Relaxed structures: I-42d AgGaTe2(110) on C2/m AlNbO4(20-1)

2 cells of AgGaTe2(110) on 4 of AlNbO4(20-1), with [1-1-1] along [1-12]; the film is strained by +3.2% and −0.4% in the plane and −0.8% along its normal. The learned potential PET-MAD placed the film on the substrate, for up to three pairs of terminations. DFT then relaxed up to 6 Å on each side of the interface, with the rest of the substrate held and the rest of the film rigid, and the same atoms of each slab alone.

The interface (20 Ag, 32 Al, 20 Ga, 32 Nb, 128 O and 40 Te atoms), relaxed in r2SCAN+rVV10:
272
Lattice="-1.8774 7.3836 0 -15.0195 0 0 0 0 57.6" pbc="T T F"
O -15.019 5.112 6.891
O -11.264 5.112 6.891
O -7.509 5.112 6.891
O -3.754 5.112 6.891
Nb -13.141 5.038 7.61
Nb -9.386 5.038 7.61
Nb -5.631 5.038 7.61
Nb -1.876 5.038 7.61
O -13.142 3.496 8.507
O -9.387 3.496 8.507
O -5.632 3.496 8.507
O -1.877 3.496 8.507
O -13.145 6.371 8.772
O -9.39 6.371 8.772
O -5.635 6.371 8.772
O -1.881 6.371 8.772
O -15.019 1.669 9.439
O -11.265 1.669 9.439
O -7.51 1.669 9.439
O -3.755 1.669 9.439
Al -13.142 2.072 9.66
Al -9.387 2.072 9.66
Al -5.632 2.072 9.66
Al -1.877 2.072 9.66
Al -15.018 0.053 10.34
Al -11.263 0.053 10.34
Al -7.509 0.053 10.34
Al -3.754 0.053 10.34
O -13.142 0.377 10.539
O -9.387 0.377 10.539
O -5.632 0.377 10.539
O -1.877 0.377 10.539
O -13.142 2.94 11.248
O -9.387 2.94 11.248
O -5.632 2.94 11.248
O -1.878 2.94 11.248
O -13.143 5.833 11.292
O -9.388 5.833 11.292
O -5.633 5.833 11.292
O -1.878 5.833 11.292
O -15.02 0.974 12.13
O -11.265 0.974 12.13
O -7.51 0.974 12.13
O -3.755 0.974 12.13
Nb -13.142 4.42 12.389
Nb -9.387 4.42 12.389
Nb -5.632 4.42 12.389
Nb -1.877 4.42 12.389
Nb -13.142 1.071 12.68
Nb -9.388 1.071 12.68
Nb -5.633 1.071 12.68
Nb -1.878 1.071 12.68
O -15.02 4.503 12.95
O -11.265 4.503 12.95
O -7.51 4.503 12.95
O -3.755 4.503 12.95
O -13.142 2.557 13.806
O -9.387 2.557 13.806
O -5.632 2.557 13.806
O -1.877 2.557 13.806
O -15.02 7.04 13.777
O -11.265 7.04 13.777
O -7.51 7.04 13.777
O -3.755 7.04 13.777
O -13.142 5.062 14.479
O -9.387 5.062 14.479
O -5.632 5.062 14.479
O -1.877 5.062 14.479
Al -15.02 5.431 14.656
Al -11.265 5.431 14.656
Al -7.51 5.431 14.656
Al -3.755 5.431 14.656
Al -13.142 3.363 15.463
Al -9.387 3.363 15.463
Al -5.632 3.363 15.463
Al -1.877 3.363 15.463
O -15.02 3.732 15.64
O -11.265 3.732 15.64
O -7.51 3.732 15.64
O -3.755 3.732 15.64
O -13.142 1.754 16.342
O -9.387 1.754 16.342
O -5.632 1.754 16.342
O -1.877 1.754 16.342
O -15.02 6.237 16.313
O -11.265 6.237 16.313
O -7.51 6.237 16.313
O -3.755 6.237 16.313
O -13.142 4.29 17.17
O -9.387 4.29 17.17
O -5.632 4.29 17.17
O -1.877 4.29 17.17
Nb -13.142 0.342 17.446
Nb -9.387 0.342 17.446
Nb -5.632 0.342 17.446
Nb -1.877 0.342 17.446
Nb -15.02 4.408 17.723
Nb -11.265 4.408 17.723
Nb -7.51 4.408 17.723
Nb -3.755 4.408 17.723
O -15.02 0.459 17.998
O -11.265 0.459 17.998
O -7.51 0.459 17.998
O -3.755 0.459 17.998
O -15.02 2.995 18.826
O -11.265 2.995 18.826
O -7.51 2.995 18.826
O -3.755 2.995 18.826
O -15.02 5.896 18.855
O -11.265 5.896 18.855
O -7.51 5.896 18.855
O -3.755 5.896 18.855
O -13.142 1.018 19.528
O -9.387 1.018 19.528
O -5.632 1.018 19.528
O -1.877 1.018 19.528
Al -15.02 1.387 19.705
Al -11.265 1.387 19.705
Al -7.51 1.387 19.705
Al -3.755 1.387 19.705
Al -15.02 6.702 20.512
Al -11.265 6.702 20.512
Al -7.51 6.702 20.512
Al -3.755 6.702 20.512
O -13.142 7.071 20.689
O -9.387 7.071 20.689
O -5.632 7.071 20.689
O -1.877 7.071 20.689
O -15.02 2.193 21.362
O -11.265 2.193 21.362
O -7.51 2.193 21.362
O -3.755 2.193 21.362
O -15.02 5.094 21.391
O -11.265 5.094 21.391
O -7.51 5.094 21.391
O -3.755 5.094 21.391
O -13.146 0.243 22.219
O -9.387 0.247 22.213
O -5.629 0.241 22.22
O -1.876 0.238 22.222
Nb -15.023 3.679 22.491
Nb -11.261 3.682 22.491
Nb -7.508 3.684 22.496
Nb -3.757 3.681 22.495
Nb -15.019 0.327 22.78
Nb -11.265 0.342 22.763
Nb -7.511 0.35 22.762
Nb -3.754 0.343 22.772
O -13.146 3.768 23.031
O -9.385 3.79 23.032
O -5.627 3.806 23.048
O -1.881 3.783 23.05
O -13.146 6.289 23.825
O -15.02 1.795 23.941
O -11.258 1.811 23.925
O -7.512 1.834 23.907
O -3.757 1.832 23.913
O -9.39 6.316 23.851
O -5.624 6.323 23.881
O -1.875 6.297 23.88
O -15.015 4.359 24.613
O -11.269 4.379 24.592
O -7.52 4.398 24.607
O -3.747 4.391 24.649
Al -13.142 4.693 24.794
Al -9.399 4.725 24.821
Al -5.641 4.722 24.842
Al -1.859 4.687 24.834
Al -14.995 2.661 25.531
Al -11.256 2.689 25.508
Al -7.521 2.703 25.493
Al -3.773 2.694 25.503
O -13.13 3.09 25.725
O -9.393 3.108 25.722
O -5.65 3.094 25.717
O -1.864 3.068 25.748
O -13.139 5.78 26.325
O -5.703 5.739 26.421
O -9.476 5.784 26.371
O -1.745 5.763 26.424
O -7.553 1.277 26.624
O -3.842 1.274 26.643
O -14.9 1.255 26.745
O -11.25 1.282 26.683
Nb -13.045 7.083 27.516
Nb -9.424 7.127 27.534
Nb -5.732 7.123 27.541
Nb -1.904 7.07 27.601
O -3.749 7.04 28.02
O -7.616 6.98 28.178
O -11.289 6.997 28.285
O -14.811 7 28.509
Te -13.125 3.922 29.49
Te -8.021 2.039 30.133
Ga -14.437 6.042 30.17
Te -3.648 0.759 30.365
Te -1.966 5.61 30.393
Ag -10.944 4.696 30.77
Ga -5.607 2.211 30.95
Ag -0.94 0.68 31.062
Te -11.635 0.36 32.071
Ag -12.857 2.936 32.081
Ga -9.011 0.834 32.243
Ag -6.669 6.556 32.278
Te -9.383 5.994 32.486
Te -5.145 4.175 32.567
Ga -2.55 4.508 32.711
Te -0.708 2.633 32.875
Te -8.571 2.23 34.488
Ag -14.007 6.471 34.524
Te -1.83 6.108 34.649
Te -4.067 0.403 34.735
Ga -1.459 0.891 34.693
Te -12.484 4.085 34.667
Ga -9.884 4.545 34.661
Ag -5.826 2.591 34.773
Te -0.768 2.251 36.805
Te -9.216 5.943 36.805
Te -11.735 0.486 36.948
Ag -8.959 0.842 36.874
Ga -13.179 2.726 36.877
Te -5.164 4.178 36.948
Ag -2.388 4.534 36.874
Ga -6.608 6.418 36.877
Te -4.227 0.485 39.019
Te -12.676 4.177 39.019
Ag -1.454 0.843 39.095
Ga -5.669 2.727 39.09
Ag -9.902 4.535 39.095
Ga -14.118 6.419 39.09
Te -8.28 2.253 39.162
Te -1.709 5.944 39.162
Te -11.563 0.405 41.237
Te -4.992 4.097 41.237
Ga -8.954 0.88 41.309
Ag -13.183 2.688 41.306
Ga -2.383 4.572 41.309
Ag -6.612 6.38 41.306
Te -0.94 2.332 41.38
Te -9.388 6.024 41.38
Ga -1.445 0.881 43.522
Te -8.452 2.331 43.452
Ag -5.678 2.688 43.527
Ga -9.893 4.573 43.522
Te -1.881 6.023 43.452
Ag -14.126 6.38 43.527
Te -4.056 0.407 43.594
Te -12.504 4.098 43.594
Ag -8.959 0.842 45.738
Te -0.768 2.251 45.669
Ga -13.179 2.726 45.741
Ag -2.388 4.534 45.738
Te -9.216 5.943 45.669
Ga -6.608 6.418 45.741
Te -11.735 0.486 45.812
Te -5.164 4.178 45.812
Te -4.188 0.503 47.857
Ga -5.706 2.682 47.937
Te -12.637 4.195 47.857
Ga -14.155 6.373 47.937
Te -8.341 2.327 48.027
Te -1.77 6.019 48.027
Ag -1.385 1.122 48.16
Ag -9.834 4.814 48.16
Ag -13.667 2.276 49.539
Ag -7.096 5.968 49.539
Ga -9.052 0.384 49.606
Ga -2.481 4.075 49.606
Te -11.629 0.29 50.116
Te -5.058 3.982 50.116
Te -1.128 2.247 50.691
Te -9.576 5.939 50.691

The strained slab of I-42d AgGaTe2(110) alone (20 Ag, 20 Ga and 40 Te atoms), relaxed in r2SCAN+rVV10:
80
Lattice="-1.8774 7.3836 0 -15.0195 0 0 0 0 34.56" pbc="T T F"
Te -4.394 0.446 6.801
Te -12.842 4.137 6.8
Te -8.356 2.166 7.378
Te -1.784 5.858 7.377
Ga -5.778 2.236 7.902
Ga -14.226 5.928 7.901
Ag -1.933 0.446 7.969
Ag -10.382 4.138 7.969
Ag -13.086 3.001 9.303
Ag -6.516 6.694 9.304
Te -11.639 0.493 9.456
Ga -9.003 0.846 9.539
Te -5.068 4.185 9.457
Ga -2.432 4.538 9.539
Te -0.892 2.37 9.632
Te -9.34 6.062 9.632
Ga -1.417 0.901 11.748
Te -8.47 2.328 11.668
Ag -5.691 2.701 11.748
Ga -9.865 4.593 11.748
Te -1.9 6.019 11.668
Ag -14.14 6.393 11.748
Te -4.035 0.426 11.802
Te -12.483 4.118 11.801
Te -0.759 2.27 13.893
Te -9.208 5.961 13.893
Te -11.726 0.505 14.036
Ag -8.95 0.861 13.962
Ga -13.17 2.745 13.965
Te -5.155 4.197 14.036
Ag -2.379 4.553 13.962
Ga -6.599 6.436 13.965
Te -4.219 0.504 16.108
Te -12.667 4.196 16.108
Ag -1.445 0.861 16.183
Ga -5.661 2.746 16.178
Ag -9.894 4.553 16.183
Ga -14.109 6.437 16.178
Te -8.272 2.271 16.251
Te -1.701 5.963 16.251
Te -11.554 0.424 18.325
Te -4.984 4.115 18.325
Ga -8.946 0.899 18.398
Ag -13.175 2.707 18.395
Ga -2.375 4.59 18.398
Ag -6.604 6.399 18.395
Te -0.931 2.351 18.468
Te -9.38 6.043 18.468
Te -8.443 2.35 20.54
Te -1.872 6.042 20.54
Ga -1.437 0.9 20.61
Ag -5.669 2.707 20.615
Ga -9.885 4.591 20.61
Ag -14.118 6.399 20.615
Te -4.047 0.425 20.683
Te -12.496 4.117 20.683
Ag -8.95 0.861 22.827
Te -0.759 2.27 22.757
Ga -13.17 2.745 22.83
Ag -2.379 4.553 22.827
Te -9.208 5.961 22.757
Ga -6.599 6.436 22.83
Te -11.726 0.505 22.901
Te -5.155 4.197 22.901
Te -4.18 0.522 24.945
Te -12.628 4.213 24.945
Ga -5.698 2.7 25.025
Ga -14.146 6.392 25.025
Te -8.332 2.346 25.115
Te -1.761 6.038 25.115
Ag -1.377 1.14 25.248
Ag -9.825 4.832 25.248
Ag -13.658 2.295 26.628
Ag -7.087 5.987 26.628
Ga -9.043 0.402 26.694
Ga -2.472 4.094 26.694
Te -11.62 0.309 27.205
Te -5.049 4.001 27.205
Te -1.12 2.266 27.78
Te -9.568 5.957 27.78
